Relaxed structures from a DFT study of C at the Σ3 (111)[1-10] symmetric tilt grain boundary in bcc Mo

They can include metastable forms and reference structures, such as a clean host or a free molecule. Learned potentials proposed many of the starting structures, and made any amorphous part.

A slab (CMo119), relaxed in r2SCAN with the first 20 atoms held:
120
Lattice="8.9117 0 0 4.4559 7.7178 0 0 0 39.11" pbc="T T F"
Mo 5.629 3.098 18.113
Mo 10.085 3.098 18.113
Mo 7.857 6.957 18.113
Mo 12.313 6.957 18.113
Mo 1.177 0.522 18.783
Mo 5.633 0.522 18.783
Mo 3.405 4.381 18.783
Mo 7.861 4.381 18.783
Mo 3.335 1.945 20.019
Mo 7.791 1.945 20.019
Mo 5.563 5.804 20.019
Mo 10.019 5.804 20.019
Mo 1.04 0.786 21.205
Mo 5.496 0.786 21.205
Mo 3.268 4.644 21.205
Mo 7.724 4.644 21.205
Mo 5.498 3.351 21.928
Mo 9.954 3.351 21.928
Mo 7.726 7.21 21.928
Mo 12.182 7.21 21.928
Mo 3.405 1.802 6.506
Mo 7.861 1.802 6.506
Mo 5.633 5.661 6.506
Mo 10.089 5.661 6.506
Mo 5.634 3.093 7.226
Mo 10.089 3.093 7.226
Mo 7.862 6.952 7.226
Mo 12.318 6.952 7.226
Mo 1.178 0.519 7.935
Mo 5.634 0.519 7.935
Mo 3.406 4.378 7.935
Mo 7.862 4.378 7.935
Mo 3.406 1.807 8.956
Mo 7.862 1.807 8.956
Mo 5.634 5.665 8.956
Mo 10.09 5.665 8.956
Mo 5.634 3.092 9.844
Mo 10.09 3.092 9.844
Mo 7.862 6.951 9.844
Mo 12.318 6.951 9.844
Mo 1.178 0.521 10.791
Mo 5.634 0.521 10.791
Mo 3.406 4.38 10.791
Mo 7.862 4.38 10.791
Mo 3.406 1.808 11.693
Mo 7.862 1.808 11.693
Mo 5.634 5.667 11.693
Mo 10.09 5.667 11.693
Mo 5.634 3.091 12.616
Mo 10.09 3.091 12.617
Mo 7.862 6.95 12.617
Mo 12.318 6.95 12.617
Mo 1.179 0.518 13.512
Mo 5.635 0.518 13.511
Mo 3.406 4.377 13.511
Mo 7.862 4.377 13.511
Mo 3.407 1.802 14.421
Mo 7.863 1.802 14.421
Mo 5.635 5.661 14.421
Mo 10.091 5.661 14.422
Mo 5.635 3.09 15.321
Mo 10.091 3.09 15.321
Mo 7.863 6.949 15.321
Mo 12.319 6.949 15.321
Mo 1.176 0.525 16.22
Mo 5.632 0.525 16.221
Mo 3.404 4.384 16.221
Mo 7.859 4.384 16.221
Mo 3.407 1.802 17.155
Mo 7.863 1.802 17.155
Mo 5.635 5.661 17.154
Mo 10.091 5.661 17.154
Mo 3.264 2.073 22.862
Mo 7.723 2.073 22.863
Mo 5.494 5.936 22.863
Mo 9.95 5.934 22.866
Mo 1.042 0.783 23.798
Mo 5.498 0.782 23.796
Mo 3.269 4.641 23.795
Mo 7.727 4.641 23.795
Mo 5.494 3.361 24.671
Mo 9.95 3.358 24.685
Mo 7.72 7.221 24.683
Mo 12.18 7.221 24.684
Mo 3.272 2.077 25.587
Mo 7.717 2.078 25.587
Mo 5.495 5.927 25.582
Mo 9.95 5.933 25.585
Mo 1.039 0.786 26.5
Mo 5.495 0.785 26.494
Mo 3.27 4.645 26.493
Mo 7.721 4.645 26.493
Mo 5.495 3.357 27.42
Mo 9.952 3.374 27.406
Mo 7.724 7.216 27.398
Mo 12.179 7.216 27.398
Mo 3.267 2.082 28.319
Mo 7.724 2.082 28.32
Mo 5.495 5.924 28.325
Mo 9.951 5.923 28.336
Mo 1.04 0.819 29.24
Mo 5.495 0.762 29.254
Mo 3.272 4.652 29.275
Mo 7.72 4.652 29.274
Mo 7.73 7.224 30.14
Mo 12.173 7.224 30.14
Mo 5.496 3.325 30.176
Mo 9.951 3.386 30.191
Mo 3.257 2.048 31.073
Mo 7.735 2.048 31.072
Mo 9.952 5.954 31.13
Mo 5.496 6.068 31.06
Mo 5.496 0.732 31.856
Mo 1.04 0.84 31.891
Mo 3.405 4.628 31.902
Mo 7.587 4.628 31.902
C 5.497 4.196 32.074
Mo 9.952 3.365 32.608
Mo 7.724 7.245 32.594
Mo 12.18 7.245 32.594

A slab (CMo119), relaxed in r2SCAN with the first 20 atoms held:
120
Lattice="8.9117 0 0 4.4559 7.7178 0 0 0 39.11" pbc="T T F"
Mo 5.629 3.098 18.113
Mo 10.085 3.098 18.113
Mo 7.857 6.957 18.113
Mo 12.313 6.957 18.113
Mo 1.177 0.522 18.783
Mo 5.633 0.522 18.783
Mo 3.405 4.381 18.783
Mo 7.861 4.381 18.783
Mo 3.335 1.945 20.019
Mo 7.791 1.945 20.019
Mo 5.563 5.804 20.019
Mo 10.019 5.804 20.019
Mo 1.04 0.786 21.205
Mo 5.496 0.786 21.205
Mo 3.268 4.644 21.205
Mo 7.724 4.644 21.205
Mo 5.498 3.351 21.928
Mo 9.954 3.351 21.928
Mo 7.726 7.21 21.928
Mo 12.182 7.21 21.928
Mo 3.404 1.797 6.502
Mo 7.86 1.797 6.502
Mo 5.632 5.656 6.502
Mo 10.088 5.656 6.502
Mo 5.633 3.088 7.222
Mo 10.088 3.088 7.222
Mo 7.86 6.947 7.222
Mo 12.316 6.947 7.222
Mo 1.177 0.514 7.932
Mo 5.632 0.514 7.932
Mo 3.405 4.373 7.932
Mo 7.861 4.373 7.932
Mo 3.405 1.802 8.953
Mo 7.861 1.802 8.953
Mo 5.633 5.661 8.953
Mo 10.089 5.661 8.953
Mo 5.633 3.088 9.841
Mo 10.089 3.088 9.841
Mo 7.861 6.947 9.841
Mo 12.317 6.947 9.841
Mo 1.177 0.517 10.789
Mo 5.633 0.517 10.789
Mo 3.405 4.376 10.789
Mo 7.861 4.376 10.789
Mo 3.405 1.804 11.691
Mo 7.861 1.804 11.691
Mo 5.633 5.663 11.69
Mo 10.089 5.663 11.691
Mo 5.634 3.088 12.614
Mo 10.089 3.088 12.614
Mo 7.862 6.947 12.614
Mo 12.317 6.947 12.615
Mo 1.178 0.515 13.51
Mo 5.634 0.515 13.51
Mo 3.406 4.374 13.51
Mo 7.862 4.374 13.51
Mo 3.406 1.8 14.42
Mo 7.862 1.8 14.42
Mo 5.634 5.659 14.42
Mo 10.09 5.659 14.42
Mo 5.635 3.089 15.32
Mo 10.091 3.089 15.32
Mo 7.863 6.948 15.32
Mo 12.318 6.948 15.32
Mo 1.175 0.524 16.22
Mo 5.631 0.524 16.22
Mo 3.404 4.383 16.221
Mo 7.86 4.383 16.221
Mo 3.407 1.802 17.155
Mo 7.862 1.802 17.154
Mo 5.635 5.661 17.154
Mo 10.091 5.66 17.155
Mo 3.266 2.073 22.862
Mo 7.72 2.075 22.863
Mo 5.493 5.933 22.866
Mo 9.95 5.936 22.862
Mo 1.042 0.78 23.792
Mo 5.497 0.783 23.797
Mo 3.271 4.643 23.795
Mo 7.725 4.643 23.797
Mo 5.494 3.359 24.684
Mo 9.95 3.358 24.677
Mo 7.721 7.22 24.686
Mo 12.18 7.221 24.687
Mo 3.254 2.074 25.584
Mo 7.733 2.071 25.587
Mo 5.492 5.934 25.587
Mo 9.951 5.924 25.587
Mo 1.037 0.785 26.518
Mo 5.497 0.787 26.493
Mo 3.267 4.644 26.491
Mo 7.721 4.641 26.493
Mo 9.949 3.349 27.429
Mo 5.496 3.353 27.391
Mo 7.713 7.223 27.393
Mo 12.191 7.226 27.413
Mo 3.259 2.075 28.308
Mo 7.736 2.068 28.335
Mo 5.491 5.946 28.333
Mo 9.955 5.932 28.31
Mo 5.505 0.774 29.236
Mo 3.285 4.645 29.247
Mo 7.687 4.623 29.253
Mo 1.025 0.771 29.43
Mo 5.498 3.335 30.126
Mo 9.939 3.429 30.126
Mo 7.769 7.194 30.058
Mo 12.117 7.196 30.143
Mo 7.694 2.045 31.116
Mo 3.322 2.075 31.077
Mo 5.49 5.947 31.11
Mo 9.912 5.893 31.133
C 0.384 0.277 31.605
Mo 5.45 0.722 31.905
Mo 3.272 4.665 31.853
Mo 7.687 4.659 31.862
Mo 10.032 2.127 32.235
Mo 7.479 7.322 32.424
Mo 5.483 3.306 32.568
Mo 12.13 7.154 32.617

A slab (CMo119), relaxed in r2SCAN with the first 20 atoms held:
120
Lattice="8.9117 0 0 4.4559 7.7178 0 0 0 39.11" pbc="T T F"
Mo 5.629 3.098 18.113
Mo 10.085 3.098 18.113
Mo 7.857 6.957 18.113
Mo 12.313 6.957 18.113
Mo 1.177 0.522 18.783
Mo 5.633 0.522 18.783
Mo 3.405 4.381 18.783
Mo 7.861 4.381 18.783
Mo 3.335 1.945 20.019
Mo 7.791 1.945 20.019
Mo 5.563 5.804 20.019
Mo 10.019 5.804 20.019
Mo 1.04 0.786 21.205
Mo 5.496 0.786 21.205
Mo 3.268 4.644 21.205
Mo 7.724 4.644 21.205
Mo 5.498 3.351 21.928
Mo 9.954 3.351 21.928
Mo 7.726 7.21 21.928
Mo 12.182 7.21 21.928
Mo 3.404 1.798 6.502
Mo 7.86 1.799 6.502
Mo 5.633 5.658 6.502
Mo 10.088 5.657 6.502
Mo 5.633 3.089 7.222
Mo 10.089 3.089 7.222
Mo 7.861 6.948 7.223
Mo 12.317 6.948 7.222
Mo 1.177 0.515 7.932
Mo 5.633 0.515 7.932
Mo 3.405 4.374 7.932
Mo 7.861 4.374 7.932
Mo 3.405 1.803 8.953
Mo 7.861 1.803 8.953
Mo 5.633 5.662 8.953
Mo 10.089 5.662 8.953
Mo 5.633 3.089 9.841
Mo 10.089 3.089 9.841
Mo 7.861 6.948 9.841
Mo 12.317 6.948 9.841
Mo 1.178 0.518 10.789
Mo 5.633 0.518 10.789
Mo 3.405 4.377 10.789
Mo 7.861 4.377 10.789
Mo 3.405 1.805 11.691
Mo 7.862 1.805 11.691
Mo 5.633 5.664 11.691
Mo 10.089 5.664 11.691
Mo 5.634 3.089 12.615
Mo 10.09 3.089 12.615
Mo 7.862 6.948 12.615
Mo 12.318 6.948 12.615
Mo 1.178 0.516 13.51
Mo 5.634 0.516 13.509
Mo 3.406 4.375 13.51
Mo 7.862 4.375 13.51
Mo 3.407 1.801 14.42
Mo 7.862 1.801 14.42
Mo 5.635 5.659 14.42
Mo 10.09 5.66 14.421
Mo 5.635 3.089 15.32
Mo 10.091 3.089 15.32
Mo 7.863 6.948 15.32
Mo 12.319 6.948 15.32
Mo 1.176 0.524 16.219
Mo 5.631 0.524 16.221
Mo 3.404 4.383 16.221
Mo 7.859 4.383 16.221
Mo 3.407 1.801 17.154
Mo 7.863 1.802 17.154
Mo 5.635 5.661 17.154
Mo 10.091 5.66 17.153
Mo 3.266 2.074 22.868
Mo 7.722 2.074 22.853
Mo 5.494 5.933 22.868
Mo 9.95 5.933 22.867
Mo 1.049 0.777 23.799
Mo 5.492 0.783 23.793
Mo 3.267 4.642 23.799
Mo 7.721 4.645 23.794
Mo 5.487 3.363 24.684
Mo 9.951 3.358 24.681
Mo 7.729 7.214 24.684
Mo 12.18 7.217 24.681
Mo 7.711 2.078 25.544
Mo 3.285 2.085 25.603
Mo 5.492 5.906 25.603
Mo 9.939 5.937 25.583
Mo 1.085 0.758 26.478
Mo 5.488 0.789 26.499
Mo 7.716 4.647 26.499
Mo 3.251 4.653 26.508
Mo 9.963 3.38 27.391
Mo 7.716 7.221 27.426
Mo 12.166 7.194 27.391
Mo 5.477 3.367 27.536
Mo 7.892 1.975 28.161
Mo 9.913 5.952 28.344
Mo 3.229 2.11 28.368
Mo 5.442 5.946 28.368
Mo 1.037 0.784 29.257
Mo 5.463 0.852 29.299
C 6.487 2.784 29.337
Mo 7.647 4.636 29.298
Mo 3.187 4.688 29.304
Mo 9.881 3.363 30.172
Mo 7.66 7.252 30.167
Mo 12.137 7.272 30.172
Mo 5.209 3.52 30.668
Mo 7.636 2.116 31.027
Mo 9.858 5.982 31.09
Mo 3.141 2.08 31.164
Mo 5.418 6.034 31.164
Mo 0.982 0.817 31.915
Mo 5.401 0.785 31.891
Mo 7.674 4.725 31.887
Mo 3.037 4.772 31.904
Mo 9.805 3.333 32.627
Mo 12.123 7.351 32.628
Mo 7.668 7.242 32.657
